Relaxed structures: I4/mcm Ta2Ni(110) on Cmc21 Ge2ON2(110)

4 cells of Ta2Ni(110) on 3 of Ge2ON2(110), with [1-1-1] along [001]; the film is strained by +3.1% and −3.5% in the plane and +0.7% along its normal. The learned potential PET-MAD placed the film on the substrate, for up to three pairs of terminations. DFT then relaxed up to 6 Å on each side of the interface, with the rest of the substrate held and the rest of the film rigid, and the same atoms of each slab alone.

The interface (48 Ge, 48 N, 24 Ni, 24 O and 48 Ta atoms), relaxed in r2SCAN+rVV10:
192
Lattice="5.1091 0 0 0 16.4003 0 0 0 44.8" pbc="T T F"
N 0.735 2.428 6.961
N 0.735 7.895 6.961
N 0.735 13.362 6.961
Ge 2.362 2.766 7.388
O 3.079 4.341 7.398
Ge 2.362 8.233 7.388
O 3.079 9.808 7.398
Ge 2.362 13.7 7.388
O 3.079 15.275 7.398
N 3.353 1.556 8.235
N 3.353 7.022 8.235
N 3.353 12.489 8.235
Ge 0.048 1.735 8.466
Ge 0.048 7.202 8.466
Ge 0.048 12.668 8.466
Ge 2.573 5.447 8.712
Ge 2.573 10.914 8.712
Ge 2.573 16.381 8.712
N 0.78 0.107 8.969
N 0.78 5.574 8.969
N 0.78 11.04 8.969
O 0.376 2.779 9.882
O 0.376 8.246 9.882
O 0.376 13.713 9.882
Ge 0.019 4.463 10.219
N 3.333 4.806 10.239
Ge 0.019 9.93 10.219
N 3.333 10.273 10.239
Ge 0.019 15.397 10.219
N 3.333 15.739 10.239
N 0.777 4.809 11.848
N 0.777 10.276 11.848
N 0.777 15.743 11.848
Ge 2.571 5.132 11.874
Ge 2.571 10.599 11.874
Ge 2.571 16.065 11.874
O 3.016 1.32 12.28
O 3.016 6.787 12.28
O 3.016 12.254 12.28
N 3.332 4.025 13.119
N 3.332 9.491 13.119
N 3.332 14.958 13.119
Ge 0.016 4.192 13.395
Ge 0.016 9.659 13.395
Ge 0.016 15.126 13.395
Ge 2.571 2.423 13.579
Ge 2.571 7.89 13.579
Ge 2.571 13.357 13.579
N 0.777 2.591 13.855
N 0.777 8.058 13.855
N 0.777 13.524 13.855
O 0.462 5.295 14.694
O 0.462 10.762 14.694
O 0.462 16.229 14.694
Ge 0.016 1.484 15.1
N 3.332 1.806 15.126
Ge 0.016 6.95 15.1
N 3.332 7.273 15.126
Ge 0.016 12.417 15.1
N 3.332 12.74 15.126
N 0.777 1.789 16.737
N 0.777 7.256 16.737
N 0.777 12.723 16.737
Ge 2.571 2.111 16.763
Ge 2.571 7.578 16.763
Ge 2.571 13.045 16.763
O 3.016 3.766 17.169
O 3.016 9.233 17.169
O 3.016 14.7 17.169
N 3.332 1.004 18.008
N 3.332 6.471 18.008
N 3.332 11.938 18.008
Ge 0.016 1.171 18.284
Ge 0.016 6.638 18.284
Ge 0.016 12.105 18.284
Ge 2.571 4.87 18.468
Ge 2.571 10.336 18.468
Ge 2.571 15.803 18.468
N 0.777 5.037 18.744
N 0.777 10.504 18.744
N 0.777 15.971 18.744
O 0.462 2.275 19.583
O 0.462 7.742 19.583
O 0.462 13.208 19.583
Ge 0.016 3.93 19.989
N 3.354 4.22 19.989
Ge 0.016 9.397 19.989
N 3.314 9.717 20.001
Ge 0.016 14.864 19.989
N 3.322 15.16 20.01
N 0.879 4.148 21.589
Ge 2.493 9.985 21.631
N 0.75 15.282 21.624
Ge 2.668 4.431 21.654
N 0.677 9.725 21.692
Ge 2.566 15.441 21.657
O 3.219 0.596 22.145
O 3.112 6.041 22.129
O 2.957 11.614 22.083
N 3.212 8.772 22.744
N 3.516 3.296 22.831
N 3.279 14.327 22.913
Ge 0.199 3.37 23.053
Ge 4.976 8.868 23.149
Ge 5.082 14.569 23.116
N 0.627 7.197 23.243
Ge 2.458 7.207 23.277
Ge 2.852 1.712 23.443
Ge 2.514 12.702 23.387
N 0.676 12.918 23.428
N 1.037 1.842 23.62
O 0.537 4.533 24.398
Ge 5.071 6.256 24.744
O 0.238 15.421 24.692
N 3.205 6.765 24.921
O 4.775 9.359 24.895
N 3.227 12.199 25.036
N 3.734 1.405 25.056
Ge 0.002 12.626 25.152
Ge 0.648 1.605 25.44
Ta 3.92 16.175 26.424
Ta 1.122 4.04 26.472
Ta 4.304 10.636 26.493
Ta 1.246 14.923 26.451
Ta 1.841 6.741 26.61
Ta 4.434 7.964 26.567
Ta 3.55 2.72 26.666
Ta 1.854 12.006 26.705
Ta 1.746 9.341 27.772
Ta 1.43 1.117 27.855
Ta 4.224 5.311 27.918
Ta 4.191 13.465 27.852
Ni 4.023 1.144 28.619
Ni 2.774 15.501 28.634
Ni 0.202 3.189 28.734
Ni 1.645 5.219 28.667
Ni 4.252 9.343 28.7
Ni 0.368 11.376 28.722
Ni 1.6 13.463 28.675
Ni 2.956 7.309 28.775
Ta 2.807 3.181 29.527
Ta 0.405 7.321 29.482
Ta 2.928 11.381 29.466
Ta 0.218 15.491 29.458
Ta 2.778 0.5 30.848
Ta 0.298 1.751 30.871
Ta 0.277 4.603 30.889
Ta 2.934 5.872 30.901
Ta 2.887 8.722 30.896
Ta 0.409 9.983 30.898
Ta 0.285 12.821 30.866
Ta 2.904 14.083 30.863
Ta 2.874 3.193 32.271
Ta 0.32 7.293 32.271
Ta 2.874 11.393 32.271
Ta 0.32 15.493 32.271
Ni 4.148 1.141 33.088
Ni 0.316 3.191 33.062
Ni 1.594 5.241 33.088
Ni 2.871 7.291 33.062
Ni 4.148 9.341 33.088
Ni 0.316 11.391 33.062
Ni 1.594 13.441 33.088
Ni 2.871 15.491 33.062
Ta 1.598 1.141 33.856
Ta 4.152 5.242 33.856
Ta 1.598 9.342 33.856
Ta 4.152 13.442 33.856
Ta 4.1 2.556 35.232
Ta 1.637 3.825 35.233
Ta 1.546 6.656 35.232
Ta 4.192 7.925 35.233
Ta 4.1 10.756 35.232
Ta 1.637 12.025 35.233
Ta 1.546 14.856 35.232
Ta 4.192 16.125 35.233
Ta 1.594 1.141 36.566
Ta 4.148 5.241 36.566
Ta 1.594 9.341 36.566
Ta 4.148 13.441 36.566
Ni 4.149 1.141 37.429
Ni 1.595 5.241 37.429
Ni 4.149 9.341 37.429
Ni 1.595 13.441 37.429
Ni 0.317 3.191 37.476
Ni 2.871 7.291 37.476
Ni 0.317 11.391 37.476
Ni 2.871 15.491 37.476
Ta 2.871 3.189 37.91
Ta 0.317 7.289 37.91
Ta 2.871 11.389 37.91
Ta 0.317 15.49 37.91

The strained slab of I4/mcm Ta2Ni(110) alone (24 Ni and 48 Ta atoms), relaxed in r2SCAN+rVV10:
72
Lattice="5.1091 0 0 0 16.4003 0 0 0 25.6" pbc="T T F"
Ta 4.048 2.663 7.129
Ta 1.625 3.911 7.128
Ta 1.494 6.763 7.129
Ta 4.179 8.011 7.128
Ta 4.048 10.864 7.129
Ta 1.623 12.111 7.128
Ta 1.494 14.963 7.129
Ta 4.179 16.21 7.129
Ta 1.559 1.237 8.168
Ta 4.114 5.337 8.168
Ta 1.559 9.437 8.168
Ta 4.114 13.537 8.168
Ni 4.114 1.237 9.18
Ni 0.282 3.287 9.232
Ni 1.559 5.337 9.18
Ni 2.837 7.387 9.232
Ni 4.114 9.437 9.18
Ni 0.282 11.487 9.232
Ni 1.559 13.537 9.18
Ni 2.837 15.587 9.232
Ta 2.837 3.287 9.95
Ta 0.282 7.387 9.95
Ta 2.837 11.487 9.95
Ta 0.282 15.587 9.95
Ta 2.795 0.605 11.378
Ta 0.323 1.868 11.379
Ta 0.24 4.705 11.378
Ta 2.877 5.968 11.379
Ta 2.795 8.805 11.378
Ta 0.323 10.068 11.379
Ta 0.24 12.905 11.378
Ta 2.877 14.168 11.379
Ta 2.839 3.288 12.765
Ta 0.284 7.388 12.765
Ta 2.839 11.488 12.765
Ta 0.284 15.588 12.765
Ni 4.112 1.236 13.582
Ni 0.28 3.286 13.555
Ni 1.558 5.336 13.582
Ni 2.835 7.386 13.555
Ni 4.112 9.436 13.582
Ni 0.28 11.486 13.555
Ni 1.558 13.536 13.582
Ni 2.835 15.586 13.555
Ta 1.562 1.236 14.35
Ta 4.116 5.336 14.35
Ta 1.562 9.436 14.35
Ta 4.116 13.536 14.35
Ta 4.064 2.651 15.725
Ta 1.601 3.92 15.727
Ta 1.51 6.751 15.725
Ta 4.156 8.02 15.727
Ta 4.064 10.851 15.725
Ta 1.601 12.12 15.727
Ta 1.51 14.951 15.725
Ta 4.156 16.22 15.727
Ta 1.558 1.235 17.06
Ta 4.112 5.335 17.06
Ta 1.558 9.436 17.06
Ta 4.112 13.536 17.06
Ni 4.114 1.236 17.922
Ni 1.559 5.336 17.922
Ni 4.114 9.436 17.922
Ni 1.559 13.536 17.922
Ni 0.281 3.286 17.97
Ni 2.835 7.386 17.97
Ni 0.281 11.486 17.97
Ni 2.835 15.586 17.97
Ta 2.836 3.284 18.403
Ta 0.281 7.384 18.403
Ta 2.836 11.484 18.403
Ta 0.281 15.584 18.403

The interface (48 Ge, 48 N, 24 Ni, 24 O and 48 Ta atoms), relaxed in r2SCAN+rVV10:
192
Lattice="5.1091 0 0 0 16.4003 0 0 0 44.8" pbc="T T F"
N 0.735 2.428 6.954
N 0.735 7.895 6.954
N 0.735 13.362 6.954
Ge 2.362 2.766 7.381
O 3.079 4.341 7.391
Ge 2.362 8.233 7.381
O 3.079 9.808 7.391
Ge 2.362 13.7 7.381
O 3.079 15.275 7.391
N 3.353 1.556 8.228
N 3.353 7.022 8.228
N 3.353 12.489 8.228
Ge 0.048 1.735 8.459
Ge 0.048 7.202 8.459
Ge 0.048 12.668 8.459
Ge 2.573 5.447 8.705
Ge 2.573 10.914 8.705
Ge 2.573 16.381 8.705
N 0.78 0.107 8.962
N 0.78 5.574 8.962
N 0.78 11.04 8.962
O 0.376 2.779 9.875
O 0.376 8.246 9.875
O 0.376 13.713 9.875
Ge 0.019 4.463 10.212
N 3.333 4.806 10.232
Ge 0.019 9.93 10.212
N 3.333 10.273 10.232
Ge 0.019 15.397 10.212
N 3.333 15.739 10.232
N 0.777 4.809 11.842
N 0.777 10.276 11.842
N 0.777 15.743 11.842
Ge 2.571 5.132 11.868
Ge 2.571 10.599 11.868
Ge 2.571 16.065 11.868
O 3.016 1.32 12.273
O 3.016 6.787 12.273
O 3.016 12.254 12.273
N 3.332 4.025 13.112
N 3.332 9.491 13.112
N 3.332 14.958 13.112
Ge 0.016 4.192 13.389
Ge 0.016 9.659 13.389
Ge 0.016 15.126 13.389
Ge 2.571 2.423 13.572
Ge 2.571 7.89 13.572
Ge 2.571 13.357 13.572
N 0.777 2.591 13.848
N 0.777 8.058 13.848
N 0.777 13.524 13.848
O 0.462 5.295 14.687
O 0.462 10.762 14.687
O 0.462 16.229 14.687
Ge 0.016 1.484 15.093
N 3.332 1.806 15.119
Ge 0.016 6.95 15.093
N 3.332 7.273 15.119
Ge 0.016 12.417 15.093
N 3.332 12.74 15.119
N 0.777 1.789 16.731
N 0.777 7.256 16.731
N 0.777 12.723 16.731
Ge 2.571 2.111 16.757
Ge 2.571 7.578 16.757
Ge 2.571 13.045 16.757
O 3.016 3.766 17.162
O 3.016 9.233 17.162
O 3.016 14.7 17.162
N 3.332 1.004 18.001
N 3.332 6.471 18.001
N 3.332 11.938 18.001
Ge 0.016 1.171 18.277
Ge 0.016 6.638 18.277
Ge 0.016 12.105 18.277
Ge 2.571 4.87 18.461
Ge 2.571 10.336 18.461
Ge 2.571 15.803 18.461
N 0.777 5.037 18.737
N 0.777 10.504 18.737
N 0.777 15.971 18.737
O 0.462 2.275 19.576
O 0.462 7.742 19.576
O 0.462 13.208 19.576
Ge 0.016 3.93 19.982
N 3.324 4.184 19.967
Ge 0.016 9.397 19.982
N 3.368 9.773 20.011
Ge 0.016 14.864 19.982
N 3.306 15.198 20.037
N 0.793 4.22 21.608
Ge 2.585 4.591 21.585
N 0.89 9.662 21.596
Ge 2.67 10.027 21.674
N 0.66 15.212 21.655
Ge 2.473 15.453 21.673
O 3.165 6.224 21.828
O 2.86 11.704 22.123
O 2.94 0.687 22.173
N 3.333 3.484 22.825
N 3.574 8.93 22.865
N 3.12 14.299 22.918
Ge 4.913 14.508 23.114
Ge 0.009 3.638 23.151
Ge 2.901 7.274 23.224
Ge 0.274 8.971 23.158
Ge 2.508 1.913 23.352
N 1.093 7.339 23.445
Ge 2.325 12.703 23.471
N 0.702 2.03 23.745
N 0.519 12.976 23.727
O 0.806 4.565 24.448
O 0.898 9.992 24.486
O 4.839 15.666 24.529
N 3.8 6.633 24.664
Ge 0.588 6.324 24.904
Ge 4.879 1.064 25.075
N 3.148 1.746 25.053
N 2.984 12.022 25.075
Ge 4.816 12.573 25.426
Ta 1.593 10.765 26.117
Ta 1.68 2.725 26.237
Ta 4.224 15.05 26.501
Ta 3.701 6.827 26.604
Ni 4.106 2.745 26.981
Ni 2.794 12.936 27.032
Ni 1.274 6.755 27.069
Ni 4.107 10.859 27.095
Ni 1.622 15.047 27.093
Ni 0.405 0.767 27.189
Ni 2.697 4.722 27.21
Ni 0.121 8.814 27.157
Ta 0.329 12.948 27.941
Ta 2.905 0.621 28.005
Ta 0.152 4.708 27.977
Ta 2.654 8.944 28.025
Ta 0.303 2.116 29.334
Ta 2.766 3.36 29.286
Ta 0.23 10.275 29.27
Ta 2.728 11.558 29.273
Ta 2.873 14.354 29.269
Ta 0.234 15.659 29.318
Ta 2.746 6.21 29.387
Ta 0.102 7.446 29.367
Ta 2.783 0.676 30.721
Ta 0.212 4.76 30.725
Ta 0.228 12.974 30.705
Ta 2.756 8.893 30.752
Ni 0.217 0.676 31.511
Ni 4.05 2.727 31.537
Ni 2.772 4.776 31.511
Ni 1.495 6.827 31.537
Ni 0.217 8.876 31.511
Ni 4.05 10.927 31.537
Ni 2.772 12.976 31.511
Ni 1.495 15.027 31.537
Ta 1.499 2.725 32.33
Ta 4.053 6.825 32.33
Ta 1.499 10.926 32.33
Ta 4.053 15.026 32.33
Ta 1.548 0.044 33.678
Ta 3.996 1.308 33.678
Ta 4.103 4.144 33.678
Ta 1.442 5.408 33.678
Ta 1.548 8.244 33.678
Ta 3.996 9.508 33.678
Ta 4.103 12.344 33.678
Ta 1.442 13.609 33.678
Ta 1.495 2.727 35.118
Ta 4.05 6.827 35.118
Ta 1.495 10.927 35.118
Ta 4.05 15.027 35.118
Ni 0.217 0.676 35.845
Ni 4.049 2.727 35.828
Ni 2.772 4.777 35.845
Ni 1.495 6.827 35.828
Ni 0.217 8.877 35.845
Ni 4.049 10.927 35.828
Ni 2.772 12.977 35.845
Ni 1.495 15.027 35.828
Ta 2.776 0.679 36.881
Ta 0.221 4.779 36.881
Ta 2.776 8.879 36.881
Ta 0.221 12.979 36.881
Ta 0.304 2.109 37.892
Ta 2.684 3.346 37.892
Ta 2.859 6.209 37.892
Ta 0.129 7.446 37.892
Ta 0.304 10.309 37.892
Ta 2.684 11.546 37.892
Ta 2.859 14.409 37.892
Ta 0.129 15.646 37.892

The strained slab of I4/mcm Ta2Ni(110) alone (24 Ni and 48 Ta atoms), relaxed in r2SCAN+rVV10:
72
Lattice="5.1091 0 0 0 16.4003 0 0 0 25.6" pbc="T T F"
Ta 1.507 2.747 7.124
Ta 4.061 6.847 7.124
Ta 1.507 10.947 7.124
Ta 4.061 15.047 7.124
Ni 0.23 0.697 7.643
Ni 4.062 2.747 7.58
Ni 2.784 4.797 7.643
Ni 1.507 6.848 7.58
Ni 0.23 8.897 7.643
Ni 4.062 10.948 7.58
Ni 2.784 12.998 7.643
Ni 1.507 15.048 7.58
Ta 2.784 0.698 8.5
Ta 0.23 4.798 8.5
Ta 2.784 8.898 8.5
Ta 0.23 12.998 8.5
Ta 0.274 2.119 9.831
Ta 2.74 3.376 9.831
Ta 2.829 6.219 9.831
Ta 0.185 7.476 9.831
Ta 0.274 10.319 9.831
Ta 2.74 11.576 9.831
Ta 2.829 14.419 9.831
Ta 0.185 15.676 9.831
Ta 2.784 0.697 11.25
Ta 0.23 4.797 11.25
Ta 2.784 8.897 11.25
Ta 0.23 12.997 11.25
Ni 0.229 0.698 12.022
Ni 4.061 2.748 12.049
Ni 2.784 4.798 12.022
Ni 1.507 6.848 12.049
Ni 0.229 8.898 12.022
Ni 4.061 10.948 12.049
Ni 2.784 12.998 12.022
Ni 1.507 15.048 12.049
Ta 1.511 2.747 12.841
Ta 4.065 6.847 12.841
Ta 1.511 10.947 12.841
Ta 4.065 15.047 12.841
Ta 1.56 0.065 14.189
Ta 4.008 1.33 14.189
Ta 4.114 4.165 14.189
Ta 1.453 5.43 14.189
Ta 1.56 8.265 14.189
Ta 4.008 9.53 14.189
Ta 4.114 12.366 14.189
Ta 1.453 13.63 14.189
Ta 1.507 2.749 15.629
Ta 4.062 6.849 15.629
Ta 1.507 10.949 15.629
Ta 4.062 15.049 15.629
Ni 4.061 2.748 16.339
Ni 1.507 6.848 16.339
Ni 4.061 10.948 16.339
Ni 1.507 15.048 16.339
Ni 0.229 0.698 16.356
Ni 2.784 4.798 16.356
Ni 0.229 8.898 16.356
Ni 2.784 12.998 16.356
Ta 2.787 0.7 17.392
Ta 0.233 4.8 17.392
Ta 2.787 8.9 17.392
Ta 0.233 13 17.392
Ta 0.316 2.131 18.403
Ta 2.695 3.367 18.403
Ta 2.87 6.231 18.403
Ta 0.141 7.467 18.403
Ta 0.316 10.331 18.403
Ta 2.695 11.567 18.403
Ta 2.87 14.431 18.403
Ta 0.141 15.668 18.403

The interface (48 Ge, 48 N, 24 Ni, 24 O and 48 Ta atoms), relaxed in r2SCAN+rVV10:
192
Lattice="5.1091 0 0 0 16.4003 0 0 0 44.8" pbc="T T F"
N 0.735 2.428 6.63
N 0.735 7.895 6.63
N 0.735 13.362 6.63
Ge 2.362 2.766 7.057
O 3.079 4.341 7.067
Ge 2.362 8.233 7.057
O 3.079 9.808 7.067
Ge 2.362 13.7 7.057
O 3.079 15.275 7.067
N 3.353 1.556 7.905
N 3.353 7.022 7.905
N 3.353 12.489 7.905
Ge 0.048 1.735 8.136
Ge 0.048 7.202 8.136
Ge 0.048 12.668 8.136
Ge 2.573 5.447 8.382
Ge 2.573 10.914 8.382
Ge 2.573 16.381 8.382
N 0.78 0.107 8.638
N 0.78 5.574 8.638
N 0.78 11.04 8.638
O 0.376 2.779 9.552
O 0.376 8.246 9.552
O 0.376 13.713 9.552
Ge 0.019 4.463 9.889
N 3.333 4.806 9.908
Ge 0.019 9.93 9.889
N 3.333 10.273 9.908
Ge 0.019 15.397 9.889
N 3.333 15.739 9.908
N 0.777 4.809 11.518
Ge 2.571 5.132 11.544
N 0.777 10.276 11.518
Ge 2.571 10.599 11.544
N 0.777 15.743 11.518
Ge 2.571 16.065 11.544
O 3.016 1.32 11.95
O 3.016 6.787 11.95
O 3.016 12.254 11.95
N 3.332 4.025 12.788
N 3.332 9.491 12.788
N 3.332 14.958 12.788
Ge 0.016 4.192 13.065
Ge 0.016 9.659 13.065
Ge 0.016 15.126 13.065
Ge 2.571 2.423 13.248
Ge 2.571 7.89 13.248
Ge 2.571 13.357 13.248
N 0.777 2.591 13.525
N 0.777 8.058 13.525
N 0.777 13.524 13.525
O 0.462 5.295 14.364
O 0.462 10.762 14.364
O 0.462 16.229 14.364
Ge 0.016 1.484 14.769
N 3.332 1.806 14.795
Ge 0.016 6.95 14.769
N 3.332 7.273 14.795
Ge 0.016 12.417 14.769
N 3.332 12.74 14.795
N 0.777 1.789 16.407
Ge 2.571 2.111 16.433
N 0.777 7.256 16.407
Ge 2.571 7.578 16.433
N 0.777 12.723 16.407
Ge 2.571 13.045 16.433
O 3.016 3.766 16.838
O 3.016 9.233 16.838
O 3.016 14.7 16.838
N 3.332 1.004 17.677
N 3.332 6.471 17.677
N 3.332 11.938 17.677
Ge 0.016 1.171 17.954
Ge 0.016 6.638 17.954
Ge 0.016 12.105 17.954
Ge 2.571 4.87 18.137
Ge 2.571 10.336 18.137
Ge 2.571 15.803 18.137
N 0.777 5.037 18.414
N 0.777 10.504 18.414
N 0.777 15.971 18.414
O 0.462 2.275 19.253
O 0.462 7.742 19.253
O 0.462 13.208 19.253
Ge 0.016 3.93 19.658
N 3.335 4.269 19.694
Ge 0.016 9.397 19.658
N 3.316 9.699 19.684
Ge 0.016 14.864 19.658
N 3.344 15.169 19.66
N 0.776 4.2 21.314
Ge 2.57 4.519 21.342
N 0.725 9.734 21.313
Ge 2.533 9.992 21.322
N 0.824 15.172 21.269
Ge 2.617 15.469 21.296
O 3.049 0.715 21.692
O 2.948 6.158 21.826
O 3.147 11.578 21.779
N 3.427 14.342 22.485
N 3.345 3.38 22.551
N 3.216 8.869 22.579
Ge 0.022 3.527 22.837
Ge 5.015 9.053 22.815
Ge 0.11 14.429 22.758
Ge 2.631 1.774 23.032
Ge 2.717 12.751 23.009
Ge 2.414 7.282 23.075
N 0.9 12.809 23.118
N 0.589 7.416 23.212
N 0.831 1.931 23.276
O 0.594 15.425 24.146
O 0.217 4.67 24.207
O 0.209 10.134 24.219
Ge 0.206 0.788 24.594
N 3.441 1.143 24.564
Ge 0.276 11.948 24.616
N 3.558 12.445 24.612
Ge 4.957 6.494 24.695
N 3.091 6.791 24.727
Ni 2.558 0.291 26.069
Ni 3.858 2.234 26.109
Ni 0.242 4.194 26.143
Ni 1.686 6.21 26.12
Ni 2.945 8.152 26.144
Ni 4.368 10.16 26.102
Ni 1.342 14.552 26.107
Ta 3.287 12.558 26.579
Ni 1.006 12.147 26.728
Ta 0.12 0.183 27.132
Ta 2.768 4.183 27.065
Ta 0.267 8.136 27.054
Ta 2.655 9.798 28.164
Ta 2.7 15.093 28.219
Ta 2.638 1.512 28.342
Ta 0.179 2.797 28.328
Ta 0.195 5.593 28.319
Ta 2.832 6.914 28.386
Ta 0.096 13.854 28.403
Ta 0.071 10.86 28.494
Ta 2.669 12.386 29.549
Ta 2.712 4.191 29.74
Ta 0.144 0.095 29.781
Ta 0.143 8.265 29.757
Ni 2.696 0.082 30.484
Ni 3.968 2.147 30.534
Ni 0.154 4.194 30.506
Ni 1.441 6.241 30.535
Ni 2.689 8.321 30.476
Ni 0.122 12.395 30.505
Ni 1.442 14.416 30.516
Ni 3.908 10.355 30.559
Ta 1.416 2.142 31.314
Ta 3.971 6.242 31.314
Ta 1.416 10.342 31.314
Ta 3.971 14.443 31.314
Ta 4.011 0.73 32.705
Ta 3.925 3.556 32.704
Ta 1.456 4.83 32.705
Ta 1.37 7.656 32.704
Ta 4.011 8.93 32.705
Ta 3.925 11.756 32.704
Ta 1.456 13.03 32.705
Ta 1.37 15.856 32.704
Ta 1.417 2.143 34.057
Ta 3.971 6.243 34.057
Ta 1.417 10.343 34.057
Ta 3.971 14.443 34.057
Ni 2.691 0.093 34.909
Ni 3.969 2.144 34.886
Ni 0.137 4.193 34.909
Ni 1.414 6.244 34.886
Ni 2.691 8.293 34.909
Ni 3.969 10.344 34.886
Ni 0.137 12.393 34.909
Ni 1.414 14.444 34.886
Ta 0.136 0.093 35.654
Ta 2.69 4.193 35.654
Ta 0.136 8.293 35.654
Ta 2.69 12.393 35.654
Ta 2.663 1.497 37.07
Ta 0.164 2.791 37.071
Ta 0.109 5.598 37.07
Ta 2.718 6.891 37.071
Ta 2.663 9.698 37.07
Ta 0.164 10.991 37.071
Ta 0.109 13.798 37.07
Ta 2.718 15.091 37.071
Ta 0.135 0.093 38.208
Ta 2.689 4.193 38.208
Ta 0.135 8.293 38.208
Ta 2.689 12.393 38.208

The strained slab of I4/mcm Ta2Ni(110) alone (24 Ni and 48 Ta atoms), relaxed in r2SCAN+rVV10:
72
Lattice="5.1091 0 0 0 16.4003 0 0 0 25.6" pbc="T T F"
Ni 3.957 2.135 6.794
Ni 1.402 6.234 6.794
Ni 3.957 10.335 6.794
Ni 1.402 14.435 6.794
Ni 2.681 0.084 6.853
Ni 0.126 4.184 6.853
Ni 2.681 8.284 6.853
Ni 0.126 12.384 6.853
Ta 0.127 0.086 7.593
Ta 2.682 4.186 7.593
Ta 0.127 8.287 7.593
Ta 2.682 12.386 7.593
Ta 2.635 1.514 8.916
Ta 0.171 2.755 8.916
Ta 0.081 5.614 8.916
Ta 2.725 6.855 8.916
Ta 2.635 9.715 8.916
Ta 0.171 10.955 8.916
Ta 0.081 13.815 8.916
Ta 2.725 15.056 8.916
Ta 0.126 0.085 10.293
Ta 2.681 4.185 10.293
Ta 0.126 8.285 10.293
Ta 2.681 12.385 10.293
Ni 2.681 0.085 11.062
Ni 3.958 2.135 11.104
Ni 0.126 4.185 11.062
Ni 1.404 6.235 11.104
Ni 2.681 8.285 11.062
Ni 3.958 10.335 11.104
Ni 0.126 12.385 11.062
Ni 1.404 14.435 11.104
Ta 1.404 2.135 11.884
Ta 3.959 6.235 11.884
Ta 1.404 10.335 11.884
Ta 3.959 14.435 11.884
Ta 3.999 0.722 13.275
Ta 3.913 3.548 13.274
Ta 1.444 4.822 13.275
Ta 1.358 7.648 13.274
Ta 3.999 8.922 13.275
Ta 3.913 11.748 13.274
Ta 1.444 13.022 13.275
Ta 1.358 15.849 13.274
Ta 1.405 2.135 14.627
Ta 3.96 6.235 14.627
Ta 1.405 10.335 14.627
Ta 3.96 14.435 14.627
Ni 2.68 0.085 15.479
Ni 3.957 2.136 15.456
Ni 0.125 4.186 15.479
Ni 1.402 6.236 15.456
Ni 2.68 8.286 15.479
Ni 3.957 10.336 15.456
Ni 0.125 12.386 15.479
Ni 1.402 14.437 15.456
Ta 0.124 0.086 16.224
Ta 2.679 4.186 16.224
Ta 0.124 8.286 16.224
Ta 2.679 12.386 16.224
Ta 2.652 1.49 17.639
Ta 0.152 2.784 17.641
Ta 0.097 5.59 17.639
Ta 2.707 6.884 17.641
Ta 2.652 9.69 17.639
Ta 0.152 10.984 17.641
Ta 0.097 13.79 17.639
Ta 2.707 15.084 17.641
Ta 0.123 0.086 18.777
Ta 2.677 4.186 18.777
Ta 0.123 8.286 18.777
Ta 2.677 12.386 18.777
